Relaxed point defects in Ba6Si2O (P21/c)

Each is one defect in a periodic cell, named by the atoms that it adds and removes. Nearby atoms may have rearranged, and its site needn't be the most stable one. Unless it was free, the lattice is the bulk crystal's, which may come from another functional.

One interstitial Si atom (Ba36O6Si13, charge -1, atomic moments summing to 0.2 μB), loosely relaxed in r2SCAN:
55
Lattice="7.5841 8.1448 0.0077 7.5956 0 10.9815 7.5727 -8.1448 -10.9661" pbc="T T T"
Si 7.455 -4.702 -8.27
Ba 15.967 0.202 -8.259
Si 11.576 -0.689 -8.225
Ba 10.759 -3.9 -8.053
Ba 12.766 1.579 -6.211
Ba 5.998 -2.653 -6.105
Ba 13.767 -2.797 -5.721
O 11.263 -4.017 -5.469
O 11.4 4.015 -5.485
Ba 9.018 -5.492 -4.994
Ba 9.989 -1.564 -4.991
Ba 17.659 -1.596 -4.854
Ba 9.195 2.573 -4.884
Ba 12.167 3.752 -2.852
Si 14.442 -5.27 -2.681
Ba 11.612 -4.116 -2.741
Si 7.776 -3.491 -2.708
Si 15.649 -3.236 -2.679
Si 11.163 0.527 -2.688
Si 18.466 0.741 -2.727
Ba 6.939 -0.275 -2.622
Ba 14.506 -0.105 -2.614
Ba 9.839 6.614 -0.586
Ba 16.632 -5.858 -0.53
Ba 17.454 -1.379 -0.484
Ba 16.444 2.443 -0.463
Ba 8.995 2.457 -0.539
Ba 9.814 -1.395 -0.432
O 7.58 -0.009 0.083
O 15.152 -0.018 0.066
O 7.645 7.995 0.127
Ba 13.921 -2.632 0.376
Ba 12.971 -6.635 0.467
Ba 6.157 -2.487 0.635
Ba 12.899 1.345 0.64
Ba 5.406 1.403 0.613
Ba 6.272 5.761 0.714
Ba 8.324 0.24 2.738
Ba 15.949 0.189 2.663
Si 14.942 3.415 2.738
Si 4.048 -0.615 2.808
Si 11.521 -0.629 2.825
Si 7.393 3.465 2.826
Ba 10.564 -3.817 2.881
Ba 10.638 4.279 2.967
Ba 12.856 1.596 4.918
Ba 13.699 5.49 4.923
Ba 5.21 1.629 5.164
O 11.551 4.036 5.552
Ba 10.029 -1.642 6.22
Ba 9.224 2.476 6.203
Ba 12.214 3.834 8.122
Si 11.357 0.585 8.321
Si 15.453 4.63 8.266
Ba 6.643 -0.231 8.395

One interstitial Si atom (Ba36O6Si13, charge +1, atomic moments summing to 0.3 μB), loosely relaxed in r2SCAN:
55
Lattice="7.5841 8.1448 0.0077 7.5956 0 10.9815 7.5727 -8.1448 -10.9661" pbc="T T T"
Ba 15.449 0.032 -8.293
Si 7.043 -4.763 -8.249
Si 11.611 -0.6 -8.228
Ba 10.338 -3.79 -8.099
Ba 6.01 -2.595 -6.062
Ba 13.487 -2.631 -6.082
Ba 12.632 1.735 -6.059
O 11.32 -3.991 -5.496
Ba 17.648 -1.556 -5.163
Ba 9.186 -5.557 -5.052
Ba 9.956 -1.57 -4.844
Ba 12.151 -4.322 -2.88
Si 18.78 0.595 -2.857
Si 7.802 -3.443 -2.829
Si 11.219 0.68 -2.76
Ba 12.184 3.885 -2.804
Si 15.402 -3.442 -2.729
Ba 14.425 -0.221 -2.666
Ba 6.762 -0.245 -2.576
Ba 17.355 -1.41 -0.679
Ba 9.034 2.521 -0.65
Ba 16.545 2.502 -0.69
Ba 9.893 -1.418 -0.629
Ba 16.484 -5.785 -0.374
Ba 2.399 -1.29 -0.289
O 15.196 0.064 -0.105
O 7.706 -0.033 0.023
O 22.637 -0.029 0.006
Ba 20.352 1.454 0.528
Ba 5.461 1.564 0.534
Ba 6.196 5.704 0.525
Ba 6.35 -2.489 0.591
Ba 13.741 -2.476 0.586
Ba 12.971 1.441 0.554
Ba 8.388 0.256 2.579
Ba 16.001 0.275 2.578
Si 3.113 1.223 2.588
Si 4.242 -0.862 2.73
Si 11.56 -0.573 2.73
Si 7.522 3.557 2.726
Ba 10.6 -3.767 2.841
Si 14.97 3.42 2.797
Ba 10.79 4.147 2.805
Ba 5.228 1.724 4.805
Ba 12.804 1.544 4.924
Ba 13.661 5.479 4.977
O 11.316 -4.012 5.539
O 11.41 4.112 5.531
Ba 9.174 2.702 6.032
Ba 16.672 2.643 6.089
Ba 10.016 -1.68 6.182
Ba 12.027 3.885 8.101
Si 11.134 0.662 8.254
Si 15.288 4.72 8.265
Ba 6.9 -0.208 8.373

Ba in place of one Si atom (Ba37O6Si11, charge -2), loosely relaxed in r2SCAN:
54
Lattice="7.5841 8.1448 0.0077 7.5956 0 10.9815 7.5727 -8.1448 -10.9661" pbc="T T T"
Ba 15.882 0.191 -8.392
Si 7.397 -4.717 -8.336
Si 11.68 -0.69 -8.307
Ba 10.607 -3.849 -8.124
Ba 12.793 1.654 -6.255
Ba 6.143 -2.64 -6.096
Ba 13.584 -2.599 -6.047
O 11.386 -4.12 -5.517
Ba 9.157 -5.571 -4.938
Ba 10.02 -1.625 -4.873
Ba 17.566 -1.645 -4.911
Ba 12.346 3.901 -2.937
Ba 12.139 -4.221 -2.832
Si 15.443 -3.544 -2.751
Si 7.926 -3.399 -2.829
Si 18.687 0.599 -2.766
Ba 14.547 -0.352 -2.654
Ba 6.775 -0.321 -2.592
Ba 11.249 0.652 -2.072
Ba 16.421 2.391 -0.655
Ba 9.705 6.609 -0.707
Ba 16.524 -5.707 -0.592
Ba 8.647 2.427 -0.608
Ba 17.467 -1.483 -0.533
Ba 9.692 -1.773 -0.349
O 7.341 -0.09 0.075
O 15.299 -0.064 0.162
Ba 12.89 -6.67 0.497
Ba 6.057 -2.41 0.628
Ba 13.821 -2.343 0.587
Ba 5.191 1.385 0.591
Ba 6.17 5.683 0.577
Ba 13.037 1.442 0.822
Ba 8.436 0.265 2.543
Ba 16.137 0.306 2.693
Si 7.34 3.436 2.684
Si 14.999 3.566 2.705
Si 3.921 -0.679 2.792
Ba 10.556 4.216 2.841
Ba 10.642 -3.755 2.871
Si 11.65 -0.601 2.953
Ba 5.204 1.641 4.852
Ba 12.889 1.691 4.95
Ba 13.592 5.574 4.916
O 11.479 -4.014 5.455
O 11.377 4.048 5.45
Ba 9.168 2.563 6.042
Ba 16.703 2.876 5.986
Ba 10.081 -1.534 6.062
Ba 12.091 3.845 8.134
Si 15.279 4.781 8.182
Ba 6.751 -0.18 8.304
Si 11.153 0.653 8.259
O 15.144 8.109 10.922

Ba in place of one Si atom (Ba37O6Si11, atomic moments summing to 0.6 μB), relaxed in r2SCAN:
54
Lattice="7.5841 8.1448 0.0077 7.5956 0 10.9815 7.5727 -8.1448 -10.9661" pbc="T T T"
Ba 15.851 0.124 -8.373
Ba 10.755 -4.216 -8.304
Si 11.747 -0.869 -8.303
Si 7.426 -4.744 -8.149
Ba 12.641 1.755 -6.366
Ba 13.51 -2.68 -6.02
Ba 9.631 -2.103 -5.665
O 11.307 -4.346 -5.643
Ba 9.038 -5.67 -4.932
Ba 17.517 -1.745 -4.844
Ba 11.311 -0.067 -3.247
Ba 12.444 3.865 -2.958
Ba 12.007 -4.196 -2.888
Si 8.145 -3.18 -2.797
Si 15.365 -3.487 -2.676
Si 18.595 0.58 -2.717
Ba 6.951 -0.116 -2.612
Ba 14.806 -0.277 -2.446
Ba 2.251 -1.441 -0.66
Ba 16.528 -5.742 -0.62
Ba 16.544 2.533 -0.583
Ba 8.956 2.561 -0.491
Ba 17.559 -1.471 -0.347
Ba 9.806 -1.44 -0.281
O 7.539 -0.005 0.064
O 15.316 0.013 0.204
Ba 6.15 -2.403 0.533
Ba 5.348 1.4 0.518
Ba 12.911 -6.653 0.596
Ba 6.287 5.653 0.59
Ba 13.9 -2.374 0.717
Ba 13.039 1.446 0.754
Si 3.94 -0.587 2.721
Ba 8.228 0.284 2.726
Ba 16.255 0.528 2.675
Si 14.891 3.639 2.735
Si 7.426 3.437 2.777
Ba 10.495 -3.641 2.886
Si 11.44 -0.493 2.882
Ba 10.631 4.294 2.862
Ba 13.538 -2.453 4.843
Ba 13.552 5.602 4.93
Ba 5.121 1.544 4.99
Ba 12.775 1.704 4.956
O 11.375 -3.862 5.458
O 11.352 4.097 5.497
Ba 16.656 2.953 6.014
Ba 9.109 2.6 6.078
Ba 9.978 -1.509 6.163
Si 11.286 0.659 8.24
Ba 12.13 3.873 8.181
Si 15.311 4.737 8.321
Ba 6.678 -0.231 8.39
O 7.62 0.006 10.955

Ba in place of one Si atom (Ba37O6Si11, charge -1, atomic moments summing to 0.9 μB), relaxed in r2SCAN:
54
Lattice="7.5841 8.1448 0.0077 7.5956 0 10.9815 7.5727 -8.1448 -10.9661" pbc="T T T"
Ba 15.902 0.209 -8.392
Si 7.396 -4.699 -8.309
Si 11.675 -0.703 -8.334
Ba 10.62 -3.874 -8.16
Ba 12.794 1.643 -6.246
Ba 6.079 -2.635 -6.076
Ba 13.579 -2.584 -6.051
O 11.397 -4.151 -5.524
Ba 9.982 -1.795 -4.996
Ba 9.135 -5.588 -4.936
Ba 17.565 -1.655 -4.938
Ba 12.35 4.01 -2.888
Ba 12.147 -4.252 -2.834
Si 7.93 -3.35 -2.823
Si 18.638 0.61 -2.769
Si 15.446 -3.523 -2.734
Ba 14.655 -0.329 -2.651
Ba 6.823 -0.26 -2.568
Ba 11.275 0.545 -2.402
Ba 9.714 6.648 -0.706
Ba 16.53 -5.718 -0.597
Ba 16.413 2.421 -0.648
Ba 8.622 2.534 -0.564
Ba 17.505 -1.467 -0.499
Ba 9.705 -1.713 -0.357
O 7.338 -0.07 0.069
O 15.319 -0.05 0.177
Ba 12.907 -6.671 0.545
Ba 6.103 -2.418 0.635
Ba 13.842 -2.354 0.613
Ba 5.176 1.366 0.596
Ba 6.185 5.7 0.587
Ba 13.024 1.405 0.83
Ba 8.433 0.273 2.548
Ba 16.122 0.293 2.709
Si 7.344 3.429 2.72
Si 15.023 3.538 2.745
Si 3.923 -0.711 2.78
Ba 10.578 4.207 2.845
Ba 10.65 -3.761 2.877
Si 11.649 -0.601 2.992
Ba 5.187 1.626 4.835
Ba 13.593 5.572 4.919
Ba 12.837 1.695 5.017
O 11.36 4.017 5.442
O 11.467 -4.02 5.469
Ba 10.041 -1.538 6.049
Ba 9.124 2.566 6.046
Ba 16.74 2.841 6.036
Si 11.183 0.646 8.244
Ba 12.05 3.874 8.16
Si 15.239 4.793 8.161
Ba 6.71 -0.184 8.299
O 15.154 8.124 10.918

One Ba vacancy (Ba35O6Si12), loosely relaxed in r2SCAN:
53
Lattice="7.5841 8.1448 0.0077 7.5956 0 10.9815 7.5727 -8.1448 -10.9661" pbc="T T T"
O 15.145 0.018 -10.915
Si 7.516 -4.554 -8.488
Si 11.53 -0.696 -8.308
Ba 15.749 0.35 -8.291
Ba 10.684 -3.854 -8.157
Ba 6.059 -2.837 -6.086
Ba 13.539 -2.55 -6.061
O 11.378 -4.047 -5.45
Ba 9.142 -5.452 -4.997
Ba 17.661 -1.674 -4.857
Ba 10.121 -1.496 -4.881
Ba 9.355 2.558 -4.893
Ba 12.228 3.732 -2.943
Ba 12.104 -4.307 -2.847
Si 15.335 -3.366 -2.837
Si 18.714 0.64 -2.758
Si 7.856 -3.486 -2.733
Ba 14.381 -0.095 -2.69
Ba 6.834 -0.287 -2.605
Si 11.137 0.567 -2.492
Ba 16.504 -5.631 -0.62
Ba 8.947 2.458 -0.576
Ba 9.804 6.716 -0.551
Ba 17.388 -1.451 -0.525
Ba 16.551 2.447 -0.54
Ba 9.772 -1.522 -0.44
O 15.113 0.005 -0.071
O 7.526 -0.054 0.06
Ba 13.713 -2.38 0.473
Ba 6.165 -2.469 0.649
Ba 5.306 1.381 0.582
Ba 12.88 1.432 0.584
Ba 6.215 5.676 0.606
Ba 20.491 1.452 0.686
Ba 15.91 0.114 2.615
Ba 8.408 0.227 2.649
Si 15.032 3.419 2.747
Si 11.616 -0.683 2.793
Si 3.871 -0.622 2.773
Si 7.348 3.434 2.777
Ba 10.553 4.341 2.886
Ba 10.728 -4.032 3
Ba 5.183 1.595 4.89
Ba 12.819 1.603 4.882
Ba 13.68 5.46 4.94
O 11.417 4.053 5.503
O 11.267 -3.802 5.607
Ba 10.016 -1.557 6.114
Ba 9.16 2.61 6.079
Ba 12.193 3.777 8.126
Si 15.391 4.664 8.229
Si 11.233 0.639 8.3
Ba 6.765 -0.258 8.379

One Ba vacancy (Ba35O6Si12, charge +2), loosely relaxed in r2SCAN:
53
Lattice="7.5841 8.1448 0.0077 7.5956 0 10.9815 7.5727 -8.1448 -10.9661" pbc="T T T"
O 15.148 0.025 -10.841
Si 7.537 -4.518 -8.386
Ba 15.84 0.214 -8.296
Si 11.535 -0.685 -8.231
Ba 10.546 -3.809 -8.099
Ba 6.123 -2.739 -6.11
Ba 13.498 -2.567 -6.03
O 11.33 -4.004 -5.385
Ba 9.1 -5.423 -4.889
Ba 9.216 2.453 -4.861
Ba 17.644 -1.681 -4.788
Ba 10.093 -1.487 -4.831
Ba 12.051 -4.289 -2.779
Si 15.277 -3.319 -2.787
Si 7.787 -3.456 -2.692
Si 18.658 0.673 -2.723
Ba 12.159 3.783 -2.717
Ba 14.293 -0.063 -2.59
Ba 6.776 -0.286 -2.535
Si 11.071 0.63 -2.437
Ba 16.474 -5.635 -0.657
Ba 9.761 6.693 -0.565
Ba 17.32 -1.39 -0.5
Ba 8.86 2.486 -0.525
Ba 16.485 2.459 -0.513
Ba 9.701 -1.489 -0.43
O 15.035 0.033 0.004
O 7.461 -0.042 0.127
Ba 13.684 -2.404 0.606
Ba 6.142 -2.463 0.741
Ba 5.247 1.404 0.67
Ba 12.821 1.429 0.705
Ba 6.155 5.73 0.668
Ba 12.948 -6.5 0.937
O 13.364 -4.295 2.56
Ba 15.896 0.199 2.665
Ba 8.329 0.255 2.703
Ba 10.732 -3.979 2.831
Si 14.979 3.422 2.827
Si 7.333 3.479 2.813
Si 11.541 -0.672 2.924
Si 3.887 -0.638 2.854
Ba 10.562 4.313 2.942
Ba 5.137 1.642 4.945
Ba 12.778 1.611 5.001
Ba 13.649 5.464 5.021
O 11.388 4.074 5.59
Ba 9.818 -1.433 6.136
Ba 9.091 2.668 6.11
Ba 12.182 3.816 8.192
Si 15.399 4.686 8.222
Si 11.162 0.661 8.316
Ba 6.681 -0.212 8.493

One Ba vacancy (Ba35O6Si12, charge -2), relaxed in r2SCAN:
53
Lattice="7.5841 8.1448 0.0077 7.5956 0 10.9815 7.5727 -8.1448 -10.9661" pbc="T T T"
Si 7.308 -4.48 -8.196
Si 11.459 -0.655 -8.178
Ba 10.538 -3.841 -8.147
Ba 12.884 1.592 -6.151
Ba 13.591 -2.588 -6.124
Ba 5.958 -2.549 -6.009
O 11.389 -4.089 -5.523
O 3.773 -4.05 -5.44
Ba 9.086 -5.56 -5.079
Ba 17.449 -1.538 -5.105
Ba 9.972 -1.633 -4.872
Ba 12.133 -4.419 -2.893
Si 18.658 0.541 -2.887
Si 7.82 -3.481 -2.766
Ba 12.166 3.835 -2.834
Si 15.358 -3.501 -2.73
Si 11.149 0.635 -2.736
Ba 14.342 -0.308 -2.62
Ba 6.814 -0.228 -2.607
Ba 16.613 2.385 -0.658
Ba 9.83 -1.451 -0.584
Ba 17.418 -1.452 -0.588
Ba 9 2.481 -0.579
Ba 16.458 -5.741 -0.484
Ba 2.225 -1.24 -0.246
O 7.63 0.009 -0.003
O 15.188 0.001 -0.003
Ba 6.236 -2.464 0.6
Ba 13.733 -2.429 0.581
Ba 5.406 1.495 0.574
Ba 12.962 1.459 0.573
Ba 6.3 5.788 0.723
Ba 13.132 -6.718 0.855
Ba 15.898 0.195 2.648
Si 4.209 -0.691 2.739
Si 11.584 -0.587 2.741
Ba 8.364 0.205 2.653
Si 7.449 3.433 2.762
Si 14.962 3.434 2.757
Ba 10.601 -3.829 2.899
Ba 10.667 4.28 2.863
Ba 5.242 1.618 4.839
Ba 12.774 1.619 4.903
Ba 13.616 5.502 4.956
O 11.367 4.058 5.479
Ba 9.164 2.614 6.087
Ba 16.769 2.591 6.075
Ba 9.961 -1.64 6.272
Ba 12.096 3.883 8.166
Ba 6.723 -0.298 8.312
Si 11.197 0.641 8.333
Si 15.355 4.643 8.283
O 7.505 0.059 10.733

One Ba vacancy (Ba35O6Si12, charge -1, atomic moments summing to 0.2 μB), relaxed in r2SCAN:
53
Lattice="7.5841 8.1448 0.0077 7.5956 0 10.9815 7.5727 -8.1448 -10.9661" pbc="T T T"
O 15.148 0.017 -10.916
Si 7.528 -4.528 -8.484
Si 11.556 -0.66 -8.262
Ba 15.719 0.37 -8.283
Ba 10.695 -3.837 -8.173
Ba 6.049 -2.795 -6.09
Ba 13.555 -2.553 -6.052
O 11.38 -4.043 -5.456
Ba 9.157 -5.455 -5
Ba 17.611 -1.672 -4.881
Ba 10.084 -1.507 -4.875
Ba 9.359 2.544 -4.89
Ba 12.223 3.743 -2.935
Ba 12.139 -4.327 -2.849
Si 7.85 -3.491 -2.765
Si 15.358 -3.369 -2.828
Si 18.728 0.624 -2.786
Ba 14.391 -0.103 -2.7
Ba 6.835 -0.301 -2.619
Si 11.151 0.562 -2.501
Ba 16.505 -5.623 -0.629
Ba 17.377 -1.449 -0.583
Ba 8.953 2.446 -0.579
Ba 16.56 2.45 -0.591
Ba 9.77 -1.547 -0.46
Ba 9.806 6.712 -0.53
O 15.111 0.011 -0.073
O 7.528 -0.056 0.061
Ba 13.69 -2.373 0.487
Ba 5.31 1.409 0.584
Ba 12.895 1.458 0.59
Ba 6.22 5.686 0.62
Ba 12.895 -6.66 0.664
Ba 6.155 -2.459 0.657
Ba 15.925 0.136 2.619
Ba 8.405 0.243 2.649
Si 15.017 3.437 2.741
Si 11.606 -0.668 2.787
Si 3.847 -0.613 2.762
Si 7.342 3.448 2.787
Ba 10.549 4.332 2.883
Ba 10.696 -4.001 2.98
Ba 5.196 1.598 4.882
Ba 12.858 1.595 4.869
Ba 13.666 5.469 4.943
O 11.406 4.084 5.511
O 11.276 -3.801 5.606
Ba 10.006 -1.567 6.117
Ba 9.159 2.618 6.076
Ba 12.196 3.795 8.139
Si 15.4 4.657 8.221
Si 11.222 0.639 8.302
Ba 6.752 -0.268 8.393

One Ba vacancy (Ba35O6Si12, charge +1, atomic moments summing to 0.2 μB), relaxed in r2SCAN:
53
Lattice="7.5841 8.1448 0.0077 7.5956 0 10.9815 7.5727 -8.1448 -10.9661" pbc="T T T"
O 15.138 0.015 -10.902
Si 11.568 -0.714 -8.336
Ba 15.732 0.388 -8.246
Ba 10.719 -3.883 -8.114
Ba 6.076 -2.801 -6.076
Ba 13.569 -2.543 -6.093
O 11.378 -4.035 -5.455
Ba 9.141 -5.465 -4.955
Ba 17.637 -1.64 -4.866
Ba 10.079 -1.483 -4.878
Ba 9.299 2.562 -4.854
Ba 12.09 -4.267 -2.894
Ba 12.235 3.703 -2.949
Si 15.342 -3.385 -2.795
Si 7.864 -3.519 -2.701
Ba 14.356 -0.11 -2.748
Si 18.735 0.664 -2.739
Ba 6.813 -0.307 -2.62
Si 11.13 0.528 -2.476
Ba 16.462 -5.693 -0.605
Ba 17.341 -1.445 -0.581
Ba 8.949 2.468 -0.574
Ba 16.524 2.376 -0.528
Ba 9.839 6.716 -0.52
Ba 9.713 -1.544 -0.425
O 15.116 0.022 -0.097
O 7.526 -0.079 0.072
Ba 13.715 -2.324 0.449
Ba 5.37 1.382 0.59
Ba 12.864 1.439 0.601
Ba 20.492 1.437 0.634
Ba 6.263 5.728 0.57
Ba 6.166 -2.509 0.655
Si 15.124 -4.51 2.46
Ba 15.932 0.119 2.659
Ba 8.433 0.227 2.67
Si 15.085 3.411 2.738
Si 7.325 3.45 2.745
Si 11.64 -0.733 2.781
Si 3.85 -0.603 2.763
Ba 10.53 4.349 2.894
Ba 10.786 -4.059 3.054
Ba 5.213 1.578 4.887
Ba 12.85 1.578 4.852
Ba 13.693 5.459 4.911
O 11.425 4.081 5.513
O 11.262 -3.821 5.614
Ba 10.027 -1.562 6.147
Ba 9.146 2.639 6.071
Ba 12.145 3.83 8.09
Si 15.346 4.67 8.237
Ba 6.772 -0.273 8.339
Si 11.201 0.69 8.328
